Relaxed structures from a DFT study of these cases:
- a single Cu adatom on β-Si3N4(10-10) with 4.5 NH2 and 4.5 NH per nm²
- a 2-atom Cu cluster on β-Si3N4(10-10) with 4.5 NH2 and 4.5 NH per nm²
- a 3-atom Cu cluster on β-Si3N4(10-10) with 4.5 NH2 and 4.5 NH per nm²
- a 4-atom Cu cluster on β-Si3N4(10-10) with 4.5 NH2 and 4.5 NH per nm²
- a 5-atom Cu cluster on β-Si3N4(10-10) with 4.5 NH2 and 4.5 NH per nm²
- a 6-atom Cu cluster on β-Si3N4(10-10) with 4.5 NH2 and 4.5 NH per nm²

They can include metastable forms and reference structures, such as a clean host or a free molecule. Learned potentials proposed many of the starting structures, and made any amorphous part.

A slab (Cu5H30N54Si36, net moment 1 μB), relaxed in rev-vdW-DF2 with the first 48 atoms held:
125
Lattice="11.5584 0 0 -1.5723 11.451 0 0 0 27.6" pbc="T T F"
H 10.956 0.417 2
H 8.768 2.326 2
H 6.58 4.234 2
H 4.391 6.142 2
H 2.203 8.051 2
H 0.014 9.96 2
H 4.838 0.961 3.159
H 2.649 2.87 3.159
H 0.461 4.778 3.159
H 9.831 6.686 3.159
H 7.642 8.595 3.159
H 5.454 10.504 3.159
Si 10.872 0.317 3.477
Si 8.683 2.225 3.477
Si 6.495 4.134 3.477
Si 4.306 6.042 3.477
Si 2.118 7.951 3.477
Si -0.071 9.859 3.477
N 5.232 0.477 3.956
N 9.247 0.663 3.975
N 3.044 2.386 3.956
N 7.058 2.571 3.975
N 0.855 4.294 3.956
N 4.87 4.48 3.975
N 10.225 6.203 3.956
N 2.681 6.388 3.975
N 8.037 8.111 3.956
N 0.493 8.297 3.975
N 5.848 10.02 3.956
N 9.863 10.205 3.975
N 0.355 1.511 4.179
N 9.725 3.42 4.179
N 7.536 5.328 4.179
N 5.348 7.237 4.179
N 3.159 9.145 4.179
N 0.971 11.054 4.179
Si 1.998 1.186 4.629
Si -0.19 3.095 4.629
Si 9.18 5.004 4.629
Si 6.991 6.912 4.629
Si 4.803 8.82 4.629
Si 2.614 10.729 4.629
Si 6.138 1.516 4.997
Si 3.95 3.425 4.997
Si 1.761 5.333 4.997
Si -0.427 7.242 4.997
Si 8.943 9.15 4.997
Si 6.754 11.059 4.997
N 10.066 8.234 5.946
N 7.256 0.604 5.961
N 5.066 2.511 5.962
N 2.874 4.412 5.952
N 0.687 6.327 5.951
N 7.866 10.137 5.956
N 2.12 1.279 6.367
N -0.067 3.198 6.378
N 9.296 5.098 6.371
N 7.085 6.986 6.363
N 4.92 8.908 6.367
N 2.732 10.817 6.37
Si 3.248 0.37 7.332
Si 1.054 2.264 7.33
Si 10.404 4.183 7.333
Si 8.226 6.096 7.33
Si 6.046 7.997 7.336
Si 3.868 9.909 7.332
Si 7.4 0.746 7.699
Si 5.21 2.658 7.698
Si 3.031 4.569 7.676
Si 0.834 6.496 7.676
Si 10.196 8.376 7.677
Si 8.007 10.271 7.691
N 2.467 6.147 8.124
N 0.295 8.073 8.149
N 9.655 9.952 8.144
N 9.044 0.404 8.173
N 6.85 2.329 8.184
N 4.654 4.241 8.175
N 4.142 1.459 8.324
N 1.945 3.377 8.328
N 9.185 7.142 8.274
N 6.967 9.061 8.326
N 4.769 10.991 8.325
N 0.173 1.258 8.44
N 9.526 3.154 8.418
N 7.338 5.078 8.428
N -0.151 5.209 8.384
N 5.154 6.989 8.445
N 2.982 8.884 8.437
N 0.774 10.809 8.431
H 0.583 4.518 8.692
Si 10.08 1.587 8.916
Si 7.904 3.517 8.913
Si 5.71 5.411 8.925
Si 3.514 7.292 8.902
Si 1.35 9.243 8.884
Si -0.879 11.122 8.9
H 2.22 2.995 9.235
H 5.015 10.619 9.242
H 4.366 1.106 9.255
H 9.121 7.052 9.313
H 7.171 8.73 9.274
Cu -0.692 5.688 10.23
N 9.834 1.492 10.625
N 5.662 5.141 10.633
N 3.322 6.967 10.58
N -1.117 10.888 10.587
N 7.82 3.399 10.677
N 1.277 9.153 10.673
H 10.086 0.588 11.025
H 8.138 2.464 10.98
H 6.858 3.618 10.986
H 4.736 5.289 11.038
H 2.422 6.639 10.955
H 0.853 10.011 11.042
H 10.116 9.988 10.963
H 2.214 9.03 11.068
H 10.287 2.241 11.169
H 6.354 5.697 11.155
H 0.743 0.098 11.305
H 3.9 7.4 11.298
Cu 0.105 7.657 11.393
Cu 9.057 4.726 11.528
Cu 9.335 7.117 11.547
Cu -0.417 5.529 12.491

A slab (Cu6H30N54Si36), relaxed in r2SCAN+rVV10 with the first 48 atoms held:
126
Lattice="11.5584 0 0 -1.5723 11.451 0 0 0 27.6" pbc="T T F"
H 10.956 0.417 2
H 8.768 2.326 2
H 6.58 4.234 2
H 4.391 6.142 2
H 2.203 8.051 2
H 0.014 9.96 2
H 4.838 0.961 3.159
H 2.649 2.87 3.159
H 0.461 4.778 3.159
H 9.831 6.686 3.159
H 7.642 8.595 3.159
H 5.454 10.504 3.159
Si 10.872 0.317 3.477
Si 8.683 2.225 3.477
Si 6.495 4.134 3.477
Si 4.306 6.042 3.477
Si 2.118 7.951 3.477
Si -0.071 9.859 3.477
N 5.232 0.477 3.956
N 9.247 0.663 3.975
N 3.044 2.386 3.956
N 7.058 2.571 3.975
N 0.855 4.294 3.956
N 4.87 4.48 3.975
N 10.225 6.203 3.956
N 2.681 6.388 3.975
N 8.037 8.111 3.956
N 0.493 8.297 3.975
N 5.848 10.02 3.956
N 9.863 10.205 3.975
N 0.355 1.511 4.179
N 9.725 3.42 4.179
N 7.536 5.328 4.179
N 5.348 7.237 4.179
N 3.159 9.145 4.179
N 0.971 11.054 4.179
Si 1.998 1.186 4.629
Si -0.19 3.095 4.629
Si 9.18 5.004 4.629
Si 6.991 6.912 4.629
Si 4.803 8.82 4.629
Si 2.614 10.729 4.629
Si 6.138 1.516 4.997
Si 3.95 3.425 4.997
Si 1.761 5.333 4.997
Si -0.427 7.242 4.997
Si 8.943 9.15 4.997
Si 6.754 11.059 4.997
N 5.061 2.506 5.944
N 2.874 4.414 5.939
N 0.684 6.318 5.942
N 10.06 8.227 5.946
N 7.259 0.603 5.956
N 7.874 10.146 5.954
N 2.129 1.279 6.357
N -0.061 3.202 6.359
N 9.295 5.118 6.355
N 7.094 7.006 6.352
N 4.902 8.9 6.354
N 2.734 10.812 6.356
Si 3.25 0.357 7.304
Si 1.066 2.283 7.302
Si 10.426 4.204 7.297
Si 8.228 6.109 7.308
Si 6.043 8.006 7.308
Si 3.863 9.905 7.314
Si 7.381 0.725 7.692
Si 5.183 2.63 7.667
Si 2.997 4.547 7.659
Si 0.819 6.461 7.663
Si 10.179 8.361 7.673
Si 7.993 10.273 7.692
N 6.821 2.316 8.141
N 4.63 4.205 8.144
N 2.463 6.133 8.103
N 0.265 8.034 8.139
N 9.647 9.948 8.139
N 9.033 0.419 8.183
N 0.163 1.231 8.347
N 4.143 1.426 8.315
N 9.506 3.167 8.343
N 1.976 3.332 8.306
N -0.209 5.249 8.274
N 9.137 7.162 8.298
N 6.947 9.071 8.281
N 4.761 10.976 8.294
N 7.314 5.07 8.365
N 5.141 6.961 8.372
N 2.961 8.876 8.395
N 0.778 10.766 8.36
Si 10.105 1.614 8.816
Si 7.881 3.5 8.801
Si 5.679 5.391 8.826
Si 3.513 7.301 8.823
Si 1.325 9.196 8.838
Si -0.844 11.119 8.814
H 2.371 2.856 9.107
H 4.5 0.987 9.156
H 8.807 7.303 9.248
H -0.293 5.15 9.274
H 6.819 9.017 9.297
H 4.875 10.73 9.282
N 5.558 5.153 10.538
N 1.245 8.952 10.545
N 10.245 1.612 10.566
N 7.754 3.32 10.563
N 3.363 7.131 10.57
N -0.887 10.95 10.572
H 6.934 3.888 10.835
H 11.104 2.069 10.867
H 4.814 4.585 10.915
H 3.499 6.183 10.897
H 2.435 7.46 10.85
H 0.141 0.22 11.034
H 8.535 3.762 11.044
H 0.349 8.806 10.99
H 0.033 10.9 10.993
H 9.472 2.014 11.088
H 1.88 9.469 11.146
Cu 9.155 9.611 11.126
Cu 7.283 1.415 11.172
H 5.801 5.92 11.161
Cu 4.728 8.372 11.338
Cu 7.489 11.268 11.301
Cu 6.965 8.978 11.617
Cu 5.282 10.611 11.652

A slab (Cu6H30N54Si36), relaxed in r2SCAN+rVV10 with the first 48 atoms held:
126
Lattice="11.5584 0 0 -1.5723 11.451 0 0 0 27.6" pbc="T T F"
H 10.956 0.417 2
H 8.768 2.326 2
H 6.58 4.234 2
H 4.391 6.142 2
H 2.203 8.051 2
H 0.014 9.96 2
H 4.838 0.961 3.159
H 2.649 2.87 3.159
H 0.461 4.778 3.159
H 9.831 6.686 3.159
H 7.642 8.595 3.159
H 5.454 10.504 3.159
Si 10.872 0.317 3.477
Si 8.683 2.225 3.477
Si 6.495 4.134 3.477
Si 4.306 6.042 3.477
Si 2.118 7.951 3.477
Si -0.071 9.859 3.477
N 5.232 0.477 3.956
N 9.247 0.663 3.975
N 3.044 2.386 3.956
N 7.058 2.571 3.975
N 0.855 4.294 3.956
N 4.87 4.48 3.975
N 10.225 6.203 3.956
N 2.681 6.388 3.975
N 8.037 8.111 3.956
N 0.493 8.297 3.975
N 5.848 10.02 3.956
N 9.863 10.205 3.975
N 0.355 1.511 4.179
N 9.725 3.42 4.179
N 7.536 5.328 4.179
N 5.348 7.237 4.179
N 3.159 9.145 4.179
N 0.971 11.054 4.179
Si 1.998 1.186 4.629
Si -0.19 3.095 4.629
Si 9.18 5.004 4.629
Si 6.991 6.912 4.629
Si 4.803 8.82 4.629
Si 2.614 10.729 4.629
Si 6.138 1.516 4.997
Si 3.95 3.425 4.997
Si 1.761 5.333 4.997
Si -0.427 7.242 4.997
Si 8.943 9.15 4.997
Si 6.754 11.059 4.997
N 7.253 0.595 5.948
N 2.877 4.416 5.948
N 0.682 6.322 5.941
N 10.055 8.23 5.94
N 7.872 10.142 5.936
N 5.067 2.512 5.95
N 2.123 1.27 6.358
N -0.065 3.185 6.36
N 9.306 5.112 6.369
N 7.116 7.014 6.371
N 4.889 8.887 6.355
N 2.722 10.804 6.361
Si 3.24 0.349 7.319
Si 1.061 2.262 7.309
Si 10.425 4.175 7.306
Si 8.22 6.086 7.323
Si 6.023 7.995 7.314
Si 3.844 9.889 7.324
Si 7.376 0.715 7.677
Si 5.189 2.64 7.68
Si 3.007 4.554 7.676
Si 0.826 6.471 7.659
Si 10.197 8.384 7.656
Si 7.993 10.281 7.657
N 9.031 0.411 8.14
N 6.827 2.292 8.148
N 2.448 6.134 8.124
N 0.264 8.046 8.123
N 9.633 9.948 8.104
N 4.645 4.223 8.166
N 4.138 1.436 8.302
N 1.946 3.352 8.303
N -0.244 5.27 8.31
N 6.962 9.063 8.256
N 4.768 10.957 8.293
N 0.163 1.219 8.363
N 9.519 3.15 8.37
N 7.333 5.041 8.382
N 5.136 6.967 8.391
N 9.203 7.118 8.371
N 2.957 8.872 8.415
N 0.778 10.777 8.407
Si 10.098 1.589 8.825
Si 7.874 3.467 8.847
H 9.887 6.456 8.774
Si -0.863 11.092 8.849
Si 5.707 5.41 8.872
Si 3.503 7.287 8.883
Si 1.326 9.193 8.885
H 0.116 4.83 9.149
H 4.394 1.067 9.209
H 2.235 2.957 9.189
H 6.725 9.145 9.252
H 4.883 10.732 9.281
Cu 8.365 7.843 10.056
N 7.672 3.289 10.547
N -1.059 10.896 10.541
N 10.037 1.471 10.586
N 5.674 5.308 10.625
N 3.421 6.928 10.554
N 1.235 8.869 10.562
H 10.917 1.095 10.947
H 7.514 2.368 10.945
H 6.085 4.426 10.934
H 2.485 7.004 10.932
H 9.789 10.252 10.893
H 9.798 2.339 11.05
H 4.715 5.418 10.963
H 0.334 8.794 11.011
Cu 7.182 11.438 11.053
H 8.148 3.903 11.195
H 4.05 7.461 11.17
H 1.939 9.228 11.193
H -0.272 10.973 11.166
Cu 6.618 6.885 11.382
Cu 7.166 9.11 11.586
Cu 5.348 10.413 12.022
Cu 5.384 8.257 12.924

A slab (Cu6H30N54Si36), relaxed in r2SCAN+rVV10 with the first 48 atoms held:
126
Lattice="11.5584 0 0 -1.5723 11.451 0 0 0 27.6" pbc="T T F"
H 10.956 0.417 2
H 8.768 2.326 2
H 6.58 4.234 2
H 4.391 6.142 2
H 2.203 8.051 2
H 0.014 9.96 2
H 4.838 0.961 3.159
H 2.649 2.87 3.159
H 0.461 4.778 3.159
H 9.831 6.686 3.159
H 7.642 8.595 3.159
H 5.454 10.504 3.159
Si 10.872 0.317 3.477
Si 8.683 2.225 3.477
Si 6.495 4.134 3.477
Si 4.306 6.042 3.477
Si 2.118 7.951 3.477
Si -0.071 9.859 3.477
N 5.232 0.477 3.956
N 9.247 0.663 3.975
N 3.044 2.386 3.956
N 7.058 2.571 3.975
N 0.855 4.294 3.956
N 4.87 4.48 3.975
N 10.225 6.203 3.956
N 2.681 6.388 3.975
N 8.037 8.111 3.956
N 0.493 8.297 3.975
N 5.848 10.02 3.956
N 9.863 10.205 3.975
N 0.355 1.511 4.179
N 9.725 3.42 4.179
N 7.536 5.328 4.179
N 5.348 7.237 4.179
N 3.159 9.145 4.179
N 0.971 11.054 4.179
Si 1.998 1.186 4.629
Si -0.19 3.095 4.629
Si 9.18 5.004 4.629
Si 6.991 6.912 4.629
Si 4.803 8.82 4.629
Si 2.614 10.729 4.629
Si 6.138 1.516 4.997
Si 3.95 3.425 4.997
Si 1.761 5.333 4.997
Si -0.427 7.242 4.997
Si 8.943 9.15 4.997
Si 6.754 11.059 4.997
N 7.246 0.594 5.939
N 2.882 4.417 5.949
N 0.691 6.326 5.949
N 7.87 10.132 5.939
N 5.075 2.507 5.956
N 10.059 8.239 5.956
N -0.084 3.19 6.343
N 2.096 1.278 6.355
N 9.284 5.093 6.355
N 7.106 7.006 6.357
N 4.921 8.932 6.362
N 2.717 10.835 6.357
Si 3.234 0.381 7.311
Si 1.04 2.288 7.299
Si 10.423 4.185 7.298
Si 8.237 6.101 7.31
Si 6.048 8.009 7.307
Si 3.85 9.925 7.308
Si 7.376 0.739 7.657
Si 5.192 2.64 7.688
Si 2.997 4.546 7.68
Si 0.812 6.451 7.679
Si 10.184 8.368 7.687
Si 8.003 10.273 7.659
N 9.016 0.402 8.06
N 2.464 6.14 8.149
N 6.84 2.316 8.182
N 4.64 4.217 8.16
N 0.264 8.033 8.156
N 9.639 9.956 8.183
N 4.151 1.432 8.307
N 1.958 3.339 8.275
N -0.231 5.248 8.275
N 9.14 7.162 8.308
N 6.969 9.067 8.283
N 4.763 10.991 8.281
N 0.12 1.26 8.356
N 9.52 3.139 8.351
N 7.332 5.075 8.388
N 5.146 6.971 8.372
N 2.938 8.898 8.374
N 0.762 10.803 8.389
Si 10.039 1.557 8.81
Si 7.911 3.513 8.836
Si 5.694 5.395 8.84
Si 3.516 7.333 8.823
Si 1.298 9.225 8.84
Si -0.865 11.167 8.843
H 3.752 1.613 9.222
H 9.396 6.779 9.212
H 7.16 8.742 9.218
H 4.447 11.099 9.232
H 1.781 3.315 9.283
H -0.207 5.05 9.279
N 9.752 1.172 10.461
N 7.963 3.522 10.607
N 5.591 5.172 10.553
N 3.429 7.231 10.59
N 1.089 9.081 10.55
N -0.856 11.222 10.61
H 9 0.547 10.71
H 0.88 8.163 10.948
H 7.953 2.586 11
H 7.136 4.017 10.952
H 4.709 4.845 10.954
H 4.327 7.015 11.003
H 3.081 8.089 10.998
H -0.288 10.453 10.971
H 9.762 11.146 10.987
Cu 1.094 1.684 11.132
Cu 9.822 4.123 11.132
H 10.153 1.706 11.23
H 6.058 5.814 11.181
H 1.643 9.638 11.188
Cu 2.122 5.731 11.253
Cu 0.547 3.912 11.483
Cu 2.735 3.403 11.629
Cu -0.271 6.003 11.635

A slab (Cu6H30N54Si36), relaxed in r2SCAN+rVV10 with the first 48 atoms held:
126
Lattice="11.5584 0 0 -1.5723 11.451 0 0 0 27.6" pbc="T T F"
H 10.956 0.417 2
H 8.768 2.326 2
H 6.58 4.234 2
H 4.391 6.142 2
H 2.203 8.051 2
H 0.014 9.96 2
H 4.838 0.961 3.159
H 2.649 2.87 3.159
H 0.461 4.778 3.159
H 9.831 6.686 3.159
H 7.642 8.595 3.159
H 5.454 10.504 3.159
Si 10.872 0.317 3.477
Si 8.683 2.225 3.477
Si 6.495 4.134 3.477
Si 4.306 6.042 3.477
Si 2.118 7.951 3.477
Si -0.071 9.859 3.477
N 5.232 0.477 3.956
N 9.247 0.663 3.975
N 3.044 2.386 3.956
N 7.058 2.571 3.975
N 0.855 4.294 3.956
N 4.87 4.48 3.975
N 10.225 6.203 3.956
N 2.681 6.388 3.975
N 8.037 8.111 3.956
N 0.493 8.297 3.975
N 5.848 10.02 3.956
N 9.863 10.205 3.975
N 0.355 1.511 4.179
N 9.725 3.42 4.179
N 7.536 5.328 4.179
N 5.348 7.237 4.179
N 3.159 9.145 4.179
N 0.971 11.054 4.179
Si 1.998 1.186 4.629
Si -0.19 3.095 4.629
Si 9.18 5.004 4.629
Si 6.991 6.912 4.629
Si 4.803 8.82 4.629
Si 2.614 10.729 4.629
Si 6.138 1.516 4.997
Si 3.95 3.425 4.997
Si 1.761 5.333 4.997
Si -0.427 7.242 4.997
Si 8.943 9.15 4.997
Si 6.754 11.059 4.997
N 7.252 0.592 5.942
N 5.06 2.504 5.942
N 2.872 4.413 5.946
N 0.684 6.323 5.947
N 7.868 10.138 5.947
N 10.062 8.238 5.952
N 2.124 1.294 6.349
N 2.749 10.825 6.35
N -0.073 3.199 6.352
N 9.293 5.103 6.368
N 7.104 6.999 6.367
N 4.924 8.9 6.355
Si 3.244 0.365 7.291
Si 1.048 2.276 7.298
Si 10.412 4.166 7.309
Si 8.207 6.076 7.32
Si 6.037 7.99 7.322
Si 3.859 9.898 7.301
Si 7.379 0.715 7.665
Si 5.191 2.631 7.667
Si 3 4.541 7.672
Si 0.825 6.465 7.67
Si 10.197 8.384 7.682
Si 7.994 10.263 7.675
N 6.832 2.291 8.11
N 4.64 4.213 8.132
N 2.448 6.121 8.14
N 9.637 9.952 8.146
N 9.013 0.382 8.158
N 0.273 8.039 8.157
N 0.12 1.24 8.325
N 4.142 1.428 8.291
N 1.94 3.349 8.289
N -0.256 5.271 8.294
N 6.993 9.025 8.289
N 0.749 10.761 8.295
N 4.77 10.957 8.294
N 9.511 3.151 8.385
N 7.313 5.037 8.377
N 5.133 6.966 8.396
N 9.214 7.091 8.365
N 2.962 8.865 8.359
H 9.955 6.398 8.623
Si 10.055 1.578 8.846
Si 3.497 7.294 8.85
Si 1.342 9.228 8.847
Si -0.85 11.148 8.796
Si 7.858 3.465 8.853
Si 5.687 5.392 8.852
H 4.371 1.067 9.207
H 2.104 3.04 9.237
H 5.013 10.59 9.204
H -0.109 4.992 9.258
H 7.112 8.77 9.271
Cu 8.9 7.374 10.311
N 7.54 3.28 10.528
N 3.383 7.016 10.546
N 9.961 1.423 10.553
N 5.56 5.258 10.594
N 1.341 9.257 10.558
N -0.855 11.108 10.556
H 0.249 0.477 10.939
H 7.607 2.339 10.889
H 5.845 4.324 10.894
H 4.613 5.492 10.894
H 0.087 10.992 10.929
H 9.513 0.635 10.997
H 2.463 6.897 10.95
H 2.221 9.079 11.016
H 0.575 8.807 11.08
H 9.987 2.236 11.15
H 8.014 3.935 11.165
H 3.986 7.535 11.175
Cu 9.747 9.499 11.263
Cu 6.909 6.437 11.427
Cu -0.916 7.418 11.986
Cu 9.078 5.729 12.108
Cu 8.313 8.028 12.389

A slab (Cu6H30N54Si36), relaxed in r2SCAN+rVV10 with the first 48 atoms held:
126
Lattice="11.5584 0 0 -1.5723 11.451 0 0 0 27.6" pbc="T T F"
H 10.956 0.417 2
H 8.768 2.326 2
H 6.58 4.234 2
H 4.391 6.142 2
H 2.203 8.051 2
H 0.014 9.96 2
H 4.838 0.961 3.159
H 2.649 2.87 3.159
H 0.461 4.778 3.159
H 9.831 6.686 3.159
H 7.642 8.595 3.159
H 5.454 10.504 3.159
Si 10.872 0.317 3.477
Si 8.683 2.225 3.477
Si 6.495 4.134 3.477
Si 4.306 6.042 3.477
Si 2.118 7.951 3.477
Si -0.071 9.859 3.477
N 5.232 0.477 3.956
N 9.247 0.663 3.975
N 3.044 2.386 3.956
N 7.058 2.571 3.975
N 0.855 4.294 3.956
N 4.87 4.48 3.975
N 10.225 6.203 3.956
N 2.681 6.388 3.975
N 8.037 8.111 3.956
N 0.493 8.297 3.975
N 5.848 10.02 3.956
N 9.863 10.205 3.975
N 0.355 1.511 4.179
N 9.725 3.42 4.179
N 7.536 5.328 4.179
N 5.348 7.237 4.179
N 3.159 9.145 4.179
N 0.971 11.054 4.179
Si 1.998 1.186 4.629
Si -0.19 3.095 4.629
Si 9.18 5.004 4.629
Si 6.991 6.912 4.629
Si 4.803 8.82 4.629
Si 2.614 10.729 4.629
Si 6.138 1.516 4.997
Si 3.95 3.425 4.997
Si 1.761 5.333 4.997
Si -0.427 7.242 4.997
Si 8.943 9.15 4.997
Si 6.754 11.059 4.997
N 7.252 0.592 5.942
N 5.061 2.504 5.94
N 2.871 4.414 5.945
N 0.685 6.321 5.946
N 7.87 10.139 5.947
N 10.058 8.235 5.951
N 2.124 1.29 6.351
N -0.073 3.198 6.353
N 9.295 5.105 6.369
N 7.108 7 6.366
N 4.924 8.902 6.355
N 2.748 10.826 6.35
Si 3.247 0.364 7.295
Si 1.048 2.275 7.299
Si 10.412 4.166 7.309
Si 8.207 6.077 7.323
Si 6.038 7.99 7.32
Si 3.857 9.897 7.301
Si 7.379 0.714 7.666
Si 5.191 2.632 7.664
Si 2.999 4.545 7.671
Si 0.827 6.462 7.667
Si 10.191 8.38 7.68
Si 7.996 10.263 7.675
N 6.831 2.289 8.114
N 4.639 4.213 8.121
N 2.449 6.125 8.146
N 0.264 8.033 8.139
N 9.641 9.951 8.147
N 9.013 0.381 8.158
N 0.121 1.238 8.326
N 4.145 1.43 8.294
N 1.941 3.349 8.289
N -0.255 5.269 8.296
N 6.992 9.026 8.287
N 0.763 10.764 8.319
N 4.768 10.957 8.298
N 9.51 3.15 8.383
N 7.311 5.036 8.376
N 5.134 6.963 8.386
N 9.21 7.091 8.375
N 2.956 8.868 8.356
H 9.951 6.4 8.637
Si 10.055 1.578 8.845
Si 5.683 5.39 8.844
Si 1.331 9.207 8.837
Si -0.846 11.147 8.802
Si 7.858 3.466 8.854
Si 3.503 7.301 8.859
H 4.42 1.041 9.186
H 2.126 3.027 9.229
H -0.078 4.968 9.247
H 5.044 10.565 9.189
H 7.105 8.775 9.273
Cu 8.878 7.38 10.328
N 7.547 3.294 10.531
N 1.265 9.062 10.526
N 9.956 1.43 10.552
N 5.536 5.244 10.582
N 3.438 7.046 10.559
N -0.874 11.129 10.564
H 0.236 0.511 10.928
H 7.627 2.36 10.906
H 5.837 4.318 10.888
H 4.585 5.471 10.879
H 9.523 0.635 10.999
H 2.52 7.151 10.972
H 0.451 8.692 11.035
H 0.054 11.012 10.959
H 9.971 2.245 11.147
H 4.117 7.557 11.116
H 1.999 9.382 11.136
H 8.008 3.965 11.16
Cu 9.688 9.543 11.268
Cu 6.828 6.485 11.402
Cu 10.51 7.492 12.114
Cu 8.959 5.795 12.18
Cu 8.174 8.121 12.346

A slab (Cu6H30N54Si36), relaxed in PBEsol with the first 48 atoms held:
126
Lattice="11.5584 0 0 -1.5723 11.451 0 0 0 27.6" pbc="T T F"
H 10.956 0.417 2
H 8.768 2.326 2
H 6.58 4.234 2
H 4.391 6.142 2
H 2.203 8.051 2
H 0.014 9.96 2
H 4.838 0.961 3.159
H 2.649 2.87 3.159
H 0.461 4.778 3.159
H 9.831 6.686 3.159
H 7.642 8.595 3.159
H 5.454 10.504 3.159
Si 10.872 0.317 3.477
Si 8.683 2.225 3.477
Si 6.495 4.134 3.477
Si 4.306 6.042 3.477
Si 2.118 7.951 3.477
Si -0.071 9.859 3.477
N 5.232 0.477 3.956
N 9.247 0.663 3.975
N 3.044 2.386 3.956
N 7.058 2.571 3.975
N 0.855 4.294 3.956
N 4.87 4.48 3.975
N 10.225 6.203 3.956
N 2.681 6.388 3.975
N 8.037 8.111 3.956
N 0.493 8.297 3.975
N 5.848 10.02 3.956
N 9.863 10.205 3.975
N 0.355 1.511 4.179
N 9.725 3.42 4.179
N 7.536 5.328 4.179
N 5.348 7.237 4.179
N 3.159 9.145 4.179
N 0.971 11.054 4.179
Si 1.998 1.186 4.629
Si -0.19 3.095 4.629
Si 9.18 5.004 4.629
Si 6.991 6.912 4.629
Si 4.803 8.82 4.629
Si 2.614 10.729 4.629
Si 6.138 1.516 4.997
Si 3.95 3.425 4.997
Si 1.761 5.333 4.997
Si -0.427 7.242 4.997
Si 8.943 9.15 4.997
Si 6.754 11.059 4.997
N 7.248 0.596 5.947
N 7.875 10.141 5.945
N 5.077 2.509 5.964
N 2.884 4.418 5.957
N 0.692 6.328 5.956
N 10.063 8.242 5.963
N -0.075 3.196 6.347
N 2.103 1.28 6.359
N 9.292 5.097 6.36
N 7.113 7.009 6.364
N 4.931 8.933 6.37
N 2.725 10.835 6.362
Si 3.248 0.389 7.321
Si 1.054 2.296 7.309
Si 10.438 4.193 7.308
Si 8.249 6.108 7.32
Si 6.062 8.02 7.325
Si 3.862 9.931 7.32
Si 7.386 0.748 7.67
Si 5.202 2.646 7.7
Si 3.006 4.551 7.692
Si 0.821 6.458 7.691
Si 10.194 8.377 7.699
Si 8.009 10.278 7.673
N 9.027 0.41 8.08
N 6.853 2.326 8.2
N 4.652 4.226 8.177
N 2.476 6.15 8.154
N 0.275 8.043 8.175
N 9.65 9.964 8.2
N 4.162 1.437 8.328
N 1.967 3.345 8.299
N -0.229 5.259 8.301
N 9.144 7.172 8.341
N 6.991 9.061 8.327
N 4.781 10.991 8.295
N 0.133 1.27 8.373
N 9.538 3.147 8.371
N 7.347 5.086 8.411
N 5.162 6.98 8.404
N 2.956 8.91 8.412
N 0.778 10.813 8.413
Si 10.053 1.564 8.841
Si 3.526 7.335 8.85
Si 7.928 3.522 8.862
Si 5.707 5.401 8.87
Si 1.311 9.234 8.873
Si -0.852 11.177 8.866
H 7.416 8.556 9.108
H 3.742 1.631 9.242
H 9.488 6.719 9.195
H 1.789 3.31 9.322
H -0.19 5.041 9.316
H 4.515 11.039 9.276
N 9.766 1.181 10.498
N 7.985 3.548 10.64
N 5.604 5.16 10.589
N 3.417 7.204 10.623
N 1.089 9.086 10.59
N -0.834 11.232 10.641
H 9.032 0.524 10.755
H 7.984 2.602 11.037
H 7.135 4.049 10.967
H 4.709 4.808 10.978
H 4.333 6.999 11.032
H 3.054 8.073 11.026
H 0.857 8.153 10.979
H -0.252 10.443 10.982
H 9.769 11.154 11.014
Cu 1.1 1.678 11.125
Cu 9.83 4.132 11.121
H 6.049 5.822 11.228
H 1.667 9.625 11.237
H 10.185 1.737 11.26
Cu 2.137 5.725 11.255
Cu 0.552 3.905 11.458
Cu 2.745 3.398 11.64
Cu -0.251 6.007 11.636
